Relaxed surfaces of DyICl2 (C2/m)

Miller indices refer to the conventional cell with roughly a = 6.9 Å, b = 13.1 Å, c = 7.3 Å, beta = 106.9°. A slab's termination, or an adsorbate's site, needn't be the most stable one. Unless it was free, the lattice is the bulk crystal's, which may come from another functional.

A (001) slab (8 Cl, 4 Dy and 4 I atoms), relaxed in r2SCAN+rVV10:
16
Lattice="6.7162 0 0 -3.3581 6.4281 0 0 0 25.179" pbc="T T F"
I 5.583 0 7.649
Cl 2.179 2.428 7.937
Cl -1.179 4 7.937
Dy 0.015 2.166 9.414
Dy 3.373 4.262 9.414
Cl 4.571 2.434 10.895
Cl 1.213 3.995 10.895
I 1.147 0 11.182
I 4.294 0 13.997
Cl 0.871 2.434 14.284
Cl 4.229 3.995 14.284
Dy 5.427 2.166 15.765
Dy 2.069 4.262 15.765
Cl 3.263 2.428 17.242
Cl -0.095 4 17.242
I 6.575 0 17.53
